Relaxed structures from a DFT study of the reaction O-H* + SnMe4 → O-SnMe3* + CH4 (first ligand exchange) on amorphous InGaZnO4 with 6.9 OH per nm²

They can include metastable forms, forms that only their symmetry keeps from distorting, and reference structures, such as a clean host or a free molecule. Many lattices were held, and may come from another functional. Learned potentials proposed many of the starting structures, and made any amorphous part.

A slab (4 C, 12 Ga, 26 H, 12 In, 55 O, 1 Sn and 12 Zn atoms), relaxed in r2SCAN+rVV10 with the first 49 atoms held:
122
Lattice="10.829 0 0 0.3179 10.7511 0 0 0 30" pbc="T T F"
H 6.159 1.301 6.038
H 9.985 6.903 6
O 6.706 1.677 6.732
H 1.831 8.44 6.737
O 10.09 6.826 6.95
O 8.868 9.608 7.05
H 6.772 5.285 7.134
O 2.513 8.651 7.381
H 3.297 10.146 7.561
Zn 3.717 7.121 7.902
Zn 6.086 3.032 8.03
O 6.423 4.947 7.963
O 2.601 5.678 8.016
In 7.698 0.346 8.124
Zn 0.766 6.134 8.088
Ga 9.493 8.29 8.071
O 3.888 10.652 8.162
O 5.386 7.717 8.442
O 4.489 2.702 9.114
O 0.259 7.92 9.051
O 1.716 3.176 9.243
Zn 1.709 9.127 9.236
Ga 4.83 9.322 9.173
O 7.258 2.042 9.269
In 2.622 1.39 9.402
H 9.552 5.044 9.396
O 10.501 5.272 9.447
O 6.345 10.305 9.376
O 8.415 7.617 9.45
In 3.377 4.463 9.578
In 6.727 6.307 9.645
O 9.246 10.389 9.787
O 0.994 0.127 9.881
O 3.435 8.629 10.243
In 5.629 1.426 10.6
O 8.09 4.944 10.619
O 4.987 5.459 10.582
Ga 10.218 0.599 10.681
O 9.913 2.411 10.734
Zn 8.079 2.971 10.749
In 10.23 7.105 10.838
In 7.68 9.351 10.783
In 0.573 3.853 10.89
O 3.678 0.929 11.12
O 2.184 5.177 11.183
Zn 4.381 7.154 11.381
O 6.287 7.765 11.385
O 6.467 2.804 11.964
Zn 2.419 8.977 11.968
O 0.565 8.513 11.878
O 6.583 0.072 11.98
O 1.538 2.361 12.122
O 10.4 5.534 12.22
Zn 5.666 4.576 12.301
Ga 8.672 4.973 12.445
O 8.77 8.316 12.443
O 9.945 0.354 12.527
Ga 2.892 1.189 12.868
O 3.301 7.317 12.906
Ga 7.121 7.546 13.097
Ga 10.276 9.342 13.088
O 8.901 3.302 13.237
O 7.173 5.711 13.231
In 2.292 5.427 13.283
O 3.049 10.099 13.336
In 10.75 2.183 13.457
In 6.549 1.264 13.603
O 4.251 4.607 13.666
O 4.452 1.632 13.883
O 6.006 8.484 14.219
Zn 4.101 8.601 14.162
O 1.632 1.336 14.46
O 0.942 4.062 14.539
Ga 4.705 3.227 14.769
O 1.314 6.597 14.823
O 10.817 9.642 14.829
O 6.586 2.944 15.023
O 7.44 0.05 15.081
Ga 8.394 3.357 15.051
Zn 1.905 10.29 15.184
H 1.871 7.272 15.276
O 8.408 7.908 15.438
O 9.753 2.117 15.482
Ga 7.063 9.175 15.581
O 9.095 4.928 15.657
O 2.892 8.662 15.734
Zn 9.235 0.316 15.771
Ga 0.21 5.351 15.769
In 1.466 2.536 16.121
Zn 10.338 8.42 16.225
O 3.588 3.148 16.274
H 4.752 5.814 16.49
Ga 8.525 6.436 16.578
H 3.328 8.686 16.593
H 3.61 3.972 16.785
O 1.412 0.639 17.023
O 10.363 6.698 16.974
O 0.979 4.276 17.202
O 6.168 9.064 17.171
H 3.192 5.833 17.381
O 9.979 10.025 17.37
H 0.64 0.376 17.547
C 4.278 5.948 17.468
H 6.295 2.686 17.571
H 6.063 9.913 17.611
O 7.24 6.386 17.827
H 4.483 6.977 17.773
H 6.805 7.257 17.83
H 0.553 4.337 18.063
H 9.328 9.931 18.071
H 7.552 3.809 18.156
C 6.638 3.275 18.424
H 3.175 2.742 19.037
Sn 5.13 4.693 19.035
H 6.851 2.602 19.259
C 3.46 3.506 19.766
H 2.598 4.149 19.962
H 6.827 6.219 20.5
H 3.728 3.002 20.698
C 5.79 5.928 20.665
H 5.175 6.829 20.723
H 5.705 5.389 21.611

A slab (4 C, 12 Ga, 26 H, 12 In, 55 O, 1 Sn and 12 Zn atoms), relaxed in r2SCAN+rVV10 with the first 49 atoms held:
122
Lattice="10.829 0 0 0.3179 10.7511 0 0 0 30" pbc="T T F"
H 6.159 1.301 6.038
H 9.985 6.903 6
O 6.706 1.677 6.732
H 1.832 8.44 6.737
O 10.09 6.826 6.95
O 8.868 9.608 7.05
H 6.772 5.285 7.134
O 2.513 8.651 7.381
H 3.297 10.146 7.561
Zn 3.717 7.121 7.902
Zn 6.086 3.032 8.03
O 6.423 4.947 7.963
O 2.601 5.678 8.016
In 7.698 0.346 8.124
Zn 0.766 6.134 8.088
Ga 9.493 8.29 8.071
O 3.888 10.652 8.162
O 5.386 7.717 8.442
O 4.489 2.702 9.114
O 0.259 7.92 9.051
O 1.716 3.176 9.243
Zn 1.709 9.127 9.236
Ga 4.83 9.322 9.173
O 7.258 2.042 9.269
In 2.622 1.39 9.402
H 9.552 5.044 9.396
O 10.501 5.272 9.447
O 8.415 7.617 9.45
O 6.345 10.305 9.376
In 3.377 4.463 9.578
In 6.727 6.307 9.645
O 9.246 10.39 9.787
O 0.994 0.127 9.881
O 3.435 8.628 10.243
In 5.629 1.426 10.6
O 8.09 4.944 10.619
O 4.987 5.459 10.582
Ga 10.218 0.599 10.681
O 9.913 2.411 10.734
Zn 8.079 2.971 10.749
In 10.23 7.105 10.838
In 7.68 9.351 10.783
In 0.573 3.853 10.89
O 3.678 0.929 11.12
O 2.184 5.177 11.183
Zn 4.381 7.154 11.381
O 6.286 7.765 11.385
O 6.467 2.804 11.964
Zn 2.419 8.978 11.968
O 0.56 8.509 11.886
O 6.584 0.069 11.981
O 1.536 2.357 12.125
O 10.407 5.539 12.219
Zn 5.668 4.572 12.287
Ga 8.679 4.981 12.443
O 9.955 0.344 12.534
O 8.759 8.311 12.486
Ga 2.894 1.19 12.873
O 3.303 7.324 12.906
Ga 7.091 7.54 13.077
Ga 10.284 9.337 13.11
O 8.903 3.298 13.205
O 7.175 5.71 13.226
In 2.294 5.442 13.288
O 3.045 10.104 13.332
In 10.754 2.181 13.464
In 6.555 1.263 13.607
O 4.253 4.613 13.648
O 4.461 1.648 13.875
O 6.009 8.441 14.236
Zn 4.094 8.613 14.169
O 1.623 1.328 14.471
O 0.989 4.076 14.537
Ga 4.734 3.256 14.756
O 1.333 6.609 14.857
O 10.79 9.601 14.87
O 6.604 2.95 15.028
Ga 8.407 3.391 15.02
O 7.412 0.036 15.098
Zn 1.901 10.291 15.221
H 1.876 7.281 15.326
O 9.723 2.117 15.456
O 9.13 4.989 15.538
Zn 9.221 0.302 15.744
Ga 6.924 9.22 15.654
Ga 0.229 5.361 15.783
O 2.929 8.694 15.766
O 8.279 7.997 15.876
In 1.539 2.575 16.11
O 3.63 3.235 16.272
Zn 10.263 8.454 16.364
H 3.485 8.836 16.546
Ga 8.515 6.346 16.671
O 10.347 6.68 17.015
O 5.681 9.385 16.984
O 1.502 0.691 17.056
H 4.108 2.961 17.069
O 0.88 4.225 17.229
H 6.049 1.819 17.334
H 5.596 10.295 17.286
O 10.077 10.143 17.406
H 0.702 0.44 17.546
O 7.277 5.69 17.805
H 9.462 2.404 17.88
H 0.235 4.111 17.939
H 6.643 6.369 18.058
H 9.451 10.104 18.137
H 5.769 3.364 18.17
C 5.829 2.279 18.302
H 4.898 1.881 18.716
H 9.06 3.87 18.822
C 9.246 2.793 18.879
H 7.598 9.97 19.042
H 10.093 2.592 19.54
Sn 7.451 1.898 19.673
C 7.94 10.507 19.933
H 8.961 10.21 20.183
H 7.295 10.2 20.76
H 6.916 3.889 21.448
C 7.002 2.808 21.569
H 6.061 2.421 21.963
H 7.795 2.598 22.289

A slab (3 C, 12 Ga, 22 H, 12 In, 55 O, 1 Sn and 12 Zn atoms), relaxed in r2SCAN+rVV10 with the first 49 atoms held:
117
Lattice="10.829 0 0 0.3179 10.7511 0 0 0 30" pbc="T T F"
H 6.159 1.301 6.038
H 9.985 6.903 6
O 6.706 1.677 6.732
H 1.831 8.44 6.737
O 10.09 6.826 6.95
O 8.868 9.608 7.05
H 6.772 5.285 7.134
O 2.513 8.651 7.381
H 3.297 10.146 7.561
Zn 3.717 7.121 7.902
Zn 6.086 3.032 8.03
O 6.423 4.947 7.963
O 2.601 5.678 8.016
In 7.698 0.346 8.124
Zn 0.766 6.134 8.088
Ga 9.493 8.29 8.071
O 3.888 10.652 8.162
O 5.386 7.717 8.442
O 4.489 2.702 9.114
O 0.259 7.92 9.051
O 1.716 3.176 9.243
Zn 1.709 9.127 9.236
Ga 4.83 9.322 9.173
O 7.258 2.042 9.269
In 2.622 1.39 9.402
H 9.552 5.044 9.396
O 10.501 5.272 9.447
O 6.345 10.305 9.376
O 8.415 7.617 9.45
In 3.377 4.463 9.578
In 6.727 6.307 9.645
O 9.246 10.389 9.787
O 0.994 0.127 9.881
O 3.435 8.629 10.243
In 5.629 1.426 10.6
O 8.09 4.944 10.619
O 4.987 5.459 10.582
Ga 10.218 0.599 10.681
O 9.913 2.411 10.734
Zn 8.079 2.971 10.749
In 10.23 7.105 10.838
In 7.68 9.351 10.783
In 0.573 3.853 10.89
O 3.678 0.929 11.12
O 2.184 5.177 11.183
Zn 4.381 7.154 11.381
O 6.287 7.765 11.385
O 6.467 2.804 11.964
Zn 2.419 8.977 11.968
O 0.567 8.509 11.878
O 6.581 0.07 11.984
O 1.531 2.359 12.128
O 10.405 5.54 12.223
Zn 5.662 4.57 12.308
Ga 8.675 4.981 12.439
O 8.77 8.317 12.445
O 9.951 0.35 12.53
Ga 2.89 1.192 12.866
O 3.299 7.319 12.907
Ga 7.119 7.546 13.094
Ga 10.282 9.34 13.088
O 8.908 3.304 13.209
O 7.176 5.712 13.231
In 2.294 5.432 13.284
O 3.041 10.103 13.336
In 10.752 2.178 13.475
In 6.529 1.263 13.607
O 4.246 4.604 13.67
O 4.442 1.646 13.882
O 5.994 8.473 14.215
Zn 4.091 8.614 14.157
O 1.639 1.339 14.468
O 0.978 4.066 14.543
Ga 4.693 3.236 14.797
O 1.31 6.601 14.84
O 10.822 9.635 14.835
O 6.584 2.947 15.024
Ga 8.389 3.353 15.015
O 7.401 0.05 15.105
Zn 1.905 10.307 15.21
H 1.86 7.28 15.292
O 8.399 7.92 15.44
O 9.715 2.1 15.452
O 9.109 4.922 15.609
Ga 7.035 9.167 15.584
Zn 9.219 0.3 15.746
O 2.898 8.68 15.747
Ga 0.208 5.342 15.771
In 1.623 2.585 16.101
Zn 10.32 8.413 16.23
O 3.673 3.191 16.344
Ga 8.495 6.412 16.53
H 3.355 8.708 16.596
H 4.414 6.356 16.803
O 1.474 0.694 17.05
O 10.324 6.685 16.976
O 0.936 4.253 17.22
O 6.115 9.022 17.158
O 9.991 10.035 17.36
H 0.664 0.467 17.532
H 6.461 2.578 17.489
H 5.996 9.866 17.605
O 7.115 6.224 17.662
H 2.873 6.26 17.71
H 6.669 7.085 17.726
C 3.951 6.094 17.756
H 0.365 4.207 17.994
Sn 4.284 4.017 18.124
H 9.344 9.945 18.066
C 6.241 3.182 18.372
H 6.967 3.989 18.461
H 4.394 6.708 18.541
H 2.515 2.203 19.098
H 6.253 2.554 19.265
C 2.924 3.122 19.529
H 2.11 3.804 19.777
H 3.463 2.861 20.442

A slab (3 C, 12 Ga, 22 H, 12 In, 55 O, 1 Sn and 12 Zn atoms), relaxed in r2SCAN+rVV10 with the first 49 atoms held:
117
Lattice="10.829 0 0 0.3179 10.7511 0 0 0 30" pbc="T T F"
H 6.159 1.301 6.038
H 9.985 6.903 6
O 6.706 1.677 6.732
H 1.831 8.44 6.737
O 10.09 6.826 6.95
O 8.868 9.608 7.05
H 6.772 5.285 7.134
O 2.513 8.651 7.381
H 3.297 10.146 7.561
Zn 3.717 7.121 7.902
Zn 6.086 3.032 8.03
O 6.423 4.947 7.963
O 2.601 5.678 8.016
In 7.698 0.346 8.124
Zn 0.766 6.134 8.088
Ga 9.493 8.29 8.071
O 3.888 10.652 8.162
O 5.386 7.717 8.442
O 4.489 2.702 9.114
O 0.259 7.92 9.051
O 1.716 3.176 9.243
Zn 1.709 9.127 9.236
Ga 4.83 9.322 9.173
O 7.258 2.042 9.269
In 2.622 1.39 9.402
H 9.552 5.044 9.396
O 10.501 5.272 9.447
O 6.345 10.305 9.376
O 8.415 7.617 9.45
In 3.377 4.463 9.578
In 6.727 6.307 9.645
O 9.246 10.389 9.787
O 0.994 0.127 9.881
O 3.435 8.629 10.243
In 5.629 1.426 10.6
O 8.09 4.944 10.619
O 4.987 5.459 10.582
Ga 10.218 0.599 10.681
O 9.913 2.411 10.734
Zn 8.079 2.971 10.749
In 10.23 7.105 10.838
In 7.68 9.351 10.783
In 0.573 3.853 10.89
O 3.678 0.929 11.12
O 2.184 5.177 11.183
Zn 4.381 7.154 11.381
O 6.287 7.765 11.385
O 6.467 2.804 11.964
Zn 2.419 8.977 11.968
O 0.567 8.505 11.883
O 6.58 0.072 11.976
O 1.534 2.363 12.127
O 10.406 5.542 12.225
Zn 5.664 4.571 12.311
Ga 8.674 4.988 12.437
O 8.77 8.315 12.445
O 9.953 0.347 12.528
Ga 2.889 1.19 12.863
O 3.301 7.32 12.91
Ga 7.116 7.556 13.103
Ga 10.278 9.337 13.09
O 8.909 3.308 13.203
O 7.178 5.718 13.236
In 2.304 5.433 13.285
O 3.038 10.103 13.332
In 10.749 2.174 13.462
In 6.521 1.252 13.609
O 4.253 4.604 13.677
O 4.439 1.646 13.882
O 5.993 8.49 14.215
Zn 4.092 8.619 14.161
O 1.633 1.331 14.46
O 0.972 4.068 14.542
Ga 4.693 3.23 14.8
O 10.817 9.624 14.838
O 1.349 6.592 14.868
O 6.584 2.945 15.033
Ga 8.392 3.344 15.003
O 7.415 0.02 15.059
Zn 1.896 10.298 15.203
H 1.888 7.276 15.324
O 9.722 2.096 15.446
O 8.376 7.901 15.442
O 9.118 4.9 15.631
Ga 7.014 9.172 15.619
Zn 9.205 0.3 15.736
Ga 0.227 5.344 15.779
O 2.925 8.706 15.767
In 1.588 2.571 16.09
Zn 10.294 8.426 16.246
O 3.644 3.194 16.333
Ga 8.511 6.408 16.517
H 3.411 8.815 16.595
H 4.356 6.371 16.864
O 1.417 0.691 17.045
O 10.331 6.686 16.976
O 0.956 4.254 17.23
O 6.139 9.175 17.203
O 9.92 10.036 17.368
H 0.605 0.471 17.526
H 6.796 3.547 17.542
H 6.238 8.291 17.59
O 7.126 6.34 17.674
C 3.9 6.104 17.819
H 2.83 6.316 17.797
H 0.38 4.21 18
H 9.201 9.945 18.002
Sn 4.173 4.008 18.127
H 7.167 5.589 18.272
H 6.113 2.16 18.404
C 6.169 3.251 18.383
H 4.384 6.682 18.607
H 2.473 2.118 19.051
H 6.602 3.599 19.325
C 2.876 3.02 19.521
H 2.059 3.672 19.831
H 3.45 2.721 20.4
